Relaxed structures: Fm-3m VN(100) on R-3m PdCoO2(01-15)

5 cells of VN(100) on 2 of PdCoO2(01-15), with [011] along [2-1-10]; the film is strained by −1.0% and −2.8% in the plane and +1.3% along its normal. The learned potential PET-MAD placed the film on the substrate, for up to three pairs of terminations. DFT then relaxed up to 6 Å on each side of the interface, with the rest of the substrate held and the rest of the film rigid, and the same atoms of each slab alone.

The interface (12 Co, 30 N, 24 O, 12 Pd and 30 V atoms), relaxed in r2SCAN+rVV10:
108
Lattice="2.817 0 0 0 14.3529 0 0 0 38.4" pbc="T T F"
Pd 1.414 3.227 7.574
Pd 0.006 10.404 7.574
O 2.815 6.143 8.249
O 1.406 13.319 8.249
Co 2.816 0.137 8.456
O 1.407 1.421 8.51
Co 1.407 7.313 8.456
O 2.816 8.598 8.51
Pd 2.816 4.577 9.459
Pd 1.408 11.754 9.459
O 2.816 0.373 10.293
O 1.408 7.55 10.293
Co 1.407 1.625 10.409
Co 2.815 8.802 10.409
O 2.816 2.878 10.546
O 1.408 10.055 10.546
Pd 1.409 5.912 11.438
Pd 0 13.089 11.438
O 1.409 1.768 12.294
O 0 8.944 12.294
Co 2.816 3.014 12.431
Co 1.407 10.191 12.431
O 1.408 4.268 12.556
O 0 11.445 12.556
Pd 1.409 0.133 13.436
Pd 0 7.309 13.436
O 2.777 3.151 14.334
O 1.453 10.335 14.295
Co 0.072 11.593 14.396
Co 1.345 4.403 14.499
O 1.484 12.847 14.527
O 2.746 5.662 14.649
Pd 1.315 8.693 15.412
Pd 0.085 1.498 15.459
O 0.168 11.736 16.221
O 1.258 4.525 16.437
Co 1.608 12.936 16.4
Co 2.613 5.816 16.541
O 1.178 7.091 16.596
O 0.211 14.18 16.568
Pd 2.68 10.164 17.31
Pd 1.538 2.796 17.536
O 1.768 12.854 18.311
Co 1.002 7.456 18.446
Co 0.362 14.126 18.43
O 2.41 6.207 18.498
O 2.397 8.694 18.531
O 1.781 1.015 18.6
N 0.686 10.693 20.252
N 0.557 13.629 20.345
N 0.756 4.844 20.375
N 0.805 7.728 20.423
V 1.885 12.15 20.402
V 2.21 6.153 20.525
V 2.291 9.234 20.474
V 1.972 0.815 20.572
N 0.637 2.154 20.559
V 2.122 3.534 20.671
V 0.668 10.712 22.283
V 0.767 13.567 22.312
V 0.7 5.044 22.433
V 0.62 7.907 22.375
N 2.107 12.135 22.479
N 2.108 0.601 22.646
V 0.653 2.001 22.56
N 2.091 3.538 22.603
N 2.089 6.451 22.589
N 2.06 9.309 22.562
N 0.676 2.1 24.649
N 0.697 4.984 24.598
N 0.696 7.853 24.598
N 0.678 10.722 24.574
N 0.668 13.551 24.599
V 2.071 0.628 24.739
V 2.126 6.413 24.74
V 2.096 9.299 24.735
V 2.096 3.566 24.752
V 2.077 12.133 24.753
N 2.091 0.665 26.711
V 0.682 2.1 26.711
N 2.091 3.535 26.711
V 0.682 4.97 26.711
N 2.091 6.406 26.711
V 0.682 7.841 26.711
N 2.091 9.276 26.711
V 0.682 10.712 26.711
N 2.091 12.147 26.711
V 0.682 13.582 26.711
N 0.684 2.096 28.756
N 0.684 4.967 28.756
N 0.684 7.837 28.756
N 0.684 10.708 28.756
N 0.684 13.578 28.756
V 2.09 0.66 28.897
V 2.09 3.531 28.897
V 2.09 6.401 28.897
V 2.09 9.272 28.897
V 2.09 12.142 28.897
V 0.682 2.1 30.7
V 0.682 4.971 30.7
V 0.682 7.841 30.7
V 0.682 10.712 30.7
V 0.682 13.582 30.7
N 2.094 0.667 30.969
N 2.094 3.537 30.969
N 2.094 6.408 30.969
N 2.094 9.278 30.969
N 2.094 12.149 30.969

The strained slab of Fm-3m VN(100) alone (30 N and 30 V atoms), relaxed in r2SCAN+rVV10:
60
Lattice="2.817 0 0 0 14.3529 0 0 0 24" pbc="T T F"
N 0.708 1.886 6.639
N 0.708 4.757 6.644
N 0.708 7.629 6.637
N 0.707 10.497 6.638
N 0.708 13.368 6.642
V 2.116 0.452 6.932
V 2.116 3.319 6.932
V 2.117 6.196 6.932
V 2.115 9.063 6.931
V 2.115 11.931 6.931
V 0.71 1.881 8.744
V 0.71 4.75 8.742
V 0.711 7.618 8.743
V 0.711 10.495 8.743
V 0.711 13.361 8.742
N 2.119 0.445 8.883
N 2.118 3.315 8.884
N 2.119 6.184 8.883
N 2.119 9.056 8.881
N 2.119 11.927 8.883
N 0.713 1.878 10.909
N 0.712 4.75 10.909
N 0.712 7.619 10.908
N 0.712 10.491 10.908
N 0.712 13.36 10.909
V 2.124 0.438 11.083
V 2.122 3.314 11.084
V 2.122 6.181 11.085
V 2.122 9.052 11.083
V 2.121 11.924 11.085
N 2.116 0.443 13.037
V 0.708 1.878 13.037
N 2.116 3.314 13.037
V 0.708 4.749 13.037
N 2.116 6.184 13.037
V 0.708 7.619 13.037
N 2.116 9.055 13.037
V 0.708 10.49 13.037
N 2.116 11.925 13.037
V 0.708 13.361 13.037
N 0.71 1.875 15.082
N 0.71 4.745 15.082
N 0.71 7.616 15.082
N 0.71 10.486 15.082
N 0.71 13.357 15.082
V 2.116 0.439 15.223
V 2.116 3.309 15.223
V 2.116 6.18 15.223
V 2.116 9.05 15.223
V 2.116 11.921 15.223
V 0.708 1.879 17.026
V 0.708 4.749 17.026
V 0.708 7.62 17.026
V 0.708 10.49 17.026
V 0.708 13.361 17.026
N 2.12 0.445 17.295
N 2.12 3.316 17.295
N 2.12 6.186 17.295
N 2.12 9.057 17.295
N 2.12 11.927 17.295

The interface (12 Co, 30 N, 24 O, 12 Pd and 30 V atoms), relaxed in r2SCAN+rVV10:
108
Lattice="2.817 0 0 0 14.3529 0 0 0 38.4" pbc="T T F"
O 1.407 4.764 7.511
O 2.815 11.941 7.511
Co 2.816 5.932 7.73
Co 1.407 13.109 7.73
O 1.408 7.172 7.758
O 2.816 14.348 7.758
Pd 1.407 3.2 8.678
Pd 2.815 10.377 8.678
O 0 6.178 9.541
O 1.408 13.355 9.541
Co 2.816 0.242 9.614
Co 1.407 7.418 9.614
O 1.408 1.494 9.745
O 2.817 8.671 9.745
Pd 2.816 4.53 10.662
Pd 1.408 11.706 10.662
O 0 0.392 11.519
O 1.409 7.569 11.519
Co 1.408 1.629 11.641
Co 2.816 8.806 11.641
O 0 2.883 11.776
O 1.409 10.06 11.776
Pd 1.409 5.927 12.648
Pd 0 13.103 12.648
O 1.409 1.75 13.528
O 0.002 8.987 13.536
Co 2.815 2.995 13.646
O 1.407 4.244 13.741
Co 1.412 10.245 13.68
O 0.004 11.497 13.819
Pd 2.808 7.312 14.607
Pd 1.422 0.138 14.703
O 2.812 3.111 15.534
Co 1.397 4.385 15.611
O 1.419 10.411 15.569
O 2.804 5.631 15.677
Co 0.02 11.677 15.741
O 1.432 12.928 15.924
Pd 1.372 8.656 16.569
Pd 0.032 1.45 16.717
O 1.386 4.596 17.463
Co 2.785 5.882 17.523
O 0.036 11.803 17.625
O 1.373 7.037 17.665
Co 1.456 13.041 17.858
O 0.052 14.285 18.105
Pd 1.464 2.856 18.507
Pd 2.733 9.818 18.55
N 1.529 12.895 19.97
N 1.515 1.487 20.128
V 0.075 0.046 20.236
N 1.577 7.181 20.351
N 1.549 4.41 20.516
N 1.574 10.068 20.486
V 0.158 11.573 20.522
V 0.102 2.972 20.63
V 0.17 8.479 20.616
V 0.17 5.848 20.671
V 1.603 1.425 22.233
V 1.583 12.992 22.159
N 0.171 0.039 22.386
V 1.555 4.272 22.549
V 1.569 7.24 22.474
V 1.544 10.168 22.49
N 0.155 11.591 22.51
N 0.162 2.842 22.598
N 0.152 5.764 22.588
N 0.15 8.687 22.568
N 1.56 1.438 24.53
N 1.565 12.986 24.487
N 1.561 4.337 24.622
N 1.57 7.231 24.593
N 1.574 10.125 24.588
V 0.151 0.017 24.722
V 0.147 2.854 24.709
V 0.155 5.8 24.724
V 0.173 8.667 24.703
V 0.16 11.588 24.703
N 0.16 0.055 26.681
V 1.568 1.49 26.681
N 0.16 2.926 26.681
V 1.568 4.361 26.681
N 0.16 5.796 26.681
V 1.568 7.231 26.681
N 0.16 8.667 26.681
V 1.568 10.102 26.681
N 0.16 11.537 26.681
V 1.568 12.973 26.681
N 1.57 1.487 28.726
N 1.57 4.357 28.726
N 1.57 7.228 28.726
N 1.57 10.098 28.726
N 1.57 12.969 28.726
V 0.159 0.051 28.867
V 0.159 2.921 28.867
V 0.159 5.792 28.867
V 0.159 8.662 28.867
V 0.159 11.533 28.867
V 1.568 1.491 30.67
V 1.568 4.361 30.67
V 1.568 7.232 30.67
V 1.568 10.102 30.67
V 1.568 12.973 30.67
N 0.163 0.057 30.939
N 0.163 2.928 30.939
N 0.163 5.798 30.939
N 0.163 8.669 30.939
N 0.163 11.539 30.939
